Relaxed crystal structures

CsZr9O6N6 (P-62m), relaxed in r2SCAN:
{"group": "P-62m", "cell": {"a": 5.579, "c": 12.652}, "sites": [["Cs", "1b", 0, 0, 0.5], ["Zr", "3f", 0.333, 0, 0], ["Zr", "6i", 0.6656, 0, 0.2121], ["N", "2e", 0, 0, 0.1133], ["N", "4h", "1/3", "2/3", 0.1131], ["O", "6i", 0.3309, 0, 0.2968]]}

CsZr3ON3 (Pmn21), relaxed in r2SCAN:
{"group": "Pmn2_1", "cell": {"a": 3.293, "b": 12.294, "c": 5.707}, "sites": [["Cs", "2a", 0, 0.4988, 0], ["Zr", "2a", 0, 0.0003, 0.3347], ["Zr", "2a", 0, 0.2183, 0.6749], ["Zr", "2a", 0, 0.785, 0.6603], ["N", "2a", 0, 0.1156, 0.0011], ["N", "2a", 0, 0.8848, 0.0005], ["O", "2a", 0, 0.3054, 0.3325], ["N", "2a", 0, 0.6948, 0.338]]}

RbZr5ON5 (P21/m), relaxed in r2SCAN:
{"group": "P2_1/m", "cell": {"a": 5.619, "b": 3.246, "c": 17.492, "beta": 90.28}, "sites": [["Rb", "2e", 0.2514, 0.25, 0.5027], ["Zr", "2e", 0.2498, 0.25, -0.0001], ["Zr", "2e", 0.5845, 0.25, 0.1535], ["Zr", "2e", 0.9133, 0.25, 0.8465], ["Zr", "2e", 0.2478, 0.25, 0.3086], ["Zr", "2e", 0.2386, 0.25, 0.6954], ["N", "2e", 0.9177, 0.25, 0.0717], ["N", "2e", 0.5821, 0.25, 0.9281], ["N", "2e", 0.9208, 0.25, 0.235], ["N", "2e", 0.5795, 0.25, 0.7651], ["O", "2e", 0.5896, 0.25, 0.3711], ["N", "2e", 0.9144, 0.25, 0.6291]]}

KZr5O2N4 (R-3m), relaxed in r2SCAN:
{"group": "R-3m", "cell": {"a": 3.225, "c": 51.032}, "sites": [["K", "3b", 0, 0, 0.5], ["Zr", "3a", 0, 0, 0], ["Zr", "6c", 0, 0, 0.7198], ["Zr", "6c", 0, 0, 0.1046], ["N", "6c", 0, 0, 0.359], ["N", "6c", 0, 0, 0.4143], ["O", "6c", 0, 0, 0.7955]]}

Rb2Zr21O6N18 (P-62m), relaxed in r2SCAN:
{"group": "P-62m", "cell": {"a": 5.577, "c": 22.819}, "sites": [["Rb", "2d", "1/3", "2/3", 0.5], ["Zr", "1a", 0, 0, 0], ["Zr", "2c", "1/3", "2/3", 0], ["Zr", "6i", 0.6667, 0, 0.1176], ["Zr", "6i", 0.3335, 0, 0.2374], ["Zr", "6i", 0.668, 0, 0.3527], ["N", "6i", 0.3334, 0, 0.062], ["N", "2e", 0, 0, 0.1753], ["N", "4h", "1/3", "2/3", 0.1754], ["N", "2e", 0, 0, 0.2997], ["N", "4h", "1/3", "2/3", 0.2999], ["O", "6i", 0.3362, 0, 0.4036]]}

RbZr10O4N8 (P2/m), relaxed in r2SCAN:
{"group": "P2/m", "cell": {"a": 5.564, "b": 3.225, "c": 17.595, "beta": 95.71}, "sites": [["Rb", "1g", 0.5, 0, 0.5], ["Zr", "1a", 0, 0, 0], ["Zr", "1e", 0.5, 0.5, 0], ["Zr", "2m", 0.7159, 0, 0.1549], ["Zr", "2n", 0.2149, 0.5, 0.155], ["Zr", "2m", 0.0957, 0, 0.308], ["Zr", "2n", 0.5971, 0.5, 0.3051], ["N", "2m", 0.3569, 0, 0.0738], ["N", "2n", 0.8567, 0.5, 0.074], ["N", "2m", 0.4057, 0, 0.2363], ["N", "2n", 0.9102, 0.5, 0.2367], ["O", "2m", 0.7787, 0, 0.3693], ["O", "2n", 0.2876, 0.5, 0.3716]]}

CsZr10O4N8 (P2/m), relaxed in r2SCAN:
{"group": "P2/m", "cell": {"a": 5.562, "b": 3.237, "c": 17.961, "beta": 95.66}, "sites": [["Cs", "1g", 0.5, 0, 0.5], ["Zr", "1a", 0, 0, 0], ["Zr", "1e", 0.5, 0.5, 0], ["Zr", "2m", 0.7153, 0, 0.1516], ["Zr", "2n", 0.2146, 0.5, 0.1517], ["Zr", "2m", 0.0951, 0, 0.3012], ["Zr", "2n", 0.5964, 0.5, 0.2989], ["N", "2m", 0.3569, 0, 0.0722], ["N", "2n", 0.8567, 0.5, 0.0724], ["N", "2m", 0.4058, 0, 0.2314], ["N", "2n", 0.9095, 0.5, 0.2316], ["O", "2m", 0.7785, 0, 0.3615], ["O", "2n", 0.2849, 0.5, 0.3633]]}

CsZr10O4N8 (P21/m), relaxed in r2SCAN:
{"group": "P2_1/m", "cell": {"a": 5.573, "b": 6.436, "c": 18.059, "beta": 95.45}, "sites": [["Cs", "2e", 0.2125, 0.25, 0.502], ["Zr", "2e", 0.0001, 0.25, -0.0001], ["Zr", "2b", 0.5, 0, 0], ["Zr", "2e", 0.3799, 0.25, 0.1509], ["Zr", "2e", 0.6201, 0.25, 0.849], ["Zr", "4f", 0.8798, -0.0003, 0.1509], ["Zr", "2e", 0.0905, 0.25, 0.2969], ["Zr", "2e", 0.9068, 0.25, 0.7003], ["Zr", "4f", 0.592, 0.0009, 0.2989], ["N", "2e", 0.6892, 0.25, 0.0719], ["N", "2e", 0.3112, 0.25, 0.9278], ["N", "4f", 0.1888, 0.0001, 0.072], ["N", "2e", 0.7361, 0.25, 0.23], ["N", "2e", 0.2616, 0.25, 0.7692], ["N", "4f", 0.2381, -0.0013, 0.2303], ["O", "2e", 0.4434, 0.25, 0.3598], ["O", "2e", 0.5547, 0.25, 0.6393], ["O", "4f", 0.9446, 0.0002, 0.3614]]}

RbZr10O4N8 (P21/m), relaxed in r2SCAN:
{"group": "P2_1/m", "cell": {"a": 5.57, "b": 6.433, "c": 17.689, "beta": 95.63}, "sites": [["Rb", "2e", 0.2023, 0.25, 0.5021], ["Zr", "2e", 0.0001, 0.25, -0.0001], ["Zr", "2b", 0.5, 0, 0], ["Zr", "2e", 0.3815, 0.25, 0.1542], ["Zr", "2e", 0.6185, 0.25, 0.8457], ["Zr", "4f", 0.8813, -0.0004, 0.1542], ["Zr", "2e", 0.0934, 0.25, 0.3028], ["Zr", "2e", 0.9036, 0.25, 0.6938], ["Zr", "4f", 0.595, 0.0011, 0.3055], ["N", "2e", 0.6899, 0.25, 0.0735], ["N", "2e", 0.3107, 0.25, 0.9262], ["N", "4f", 0.1894, 0.0001, 0.0736], ["N", "2e", 0.7379, 0.25, 0.2349], ["N", "2e", 0.2593, 0.25, 0.7642], ["N", "4f", 0.2405, -0.0015, 0.2352], ["O", "2e", 0.446, 0.25, 0.3676], ["O", "2e", 0.5497, 0.25, 0.6315], ["O", "4f", 0.9487, 0.0001, 0.3694]]}

RbZr10O4N8 (P21/m), relaxed in r2SCAN:
{"group": "P2_1/m", "cell": {"a": 5.608, "b": 6.48, "c": 17.494, "beta": 96.5}, "sites": [["Rb", "2e", 0.2003, 0.25, 0.4982], ["Zr", "2e", -0.0019, 0.25, 0], ["Zr", "2b", 0.5, 0, 0], ["Zr", "2e", 0.3876, 0.25, 0.1528], ["Zr", "2e", 0.6133, 0.25, 0.847], ["Zr", "4f", 0.8858, -0.0013, 0.1528], ["Zr", "2e", 0.7725, 0.25, 0.3052], ["Zr", "2e", 0.2266, 0.25, 0.6994], ["Zr", "4f", 0.2736, -0.002, 0.3041], ["N", "2e", 0.6935, 0.25, 0.0752], ["N", "2e", 0.3074, 0.25, 0.9257], ["N", "4f", 0.1928, 0.0008, 0.0749], ["N", "2e", 0.0803, 0.25, 0.2322], ["N", "2e", 0.9155, 0.25, 0.7686], ["N", "4f", 0.5801, 0.0029, 0.2317], ["O", "2e", 0.4596, 0.25, 0.3667], ["O", "2e", 0.5368, 0.25, 0.6339], ["O", "4f", 0.9626, 0.0008, 0.368]]}
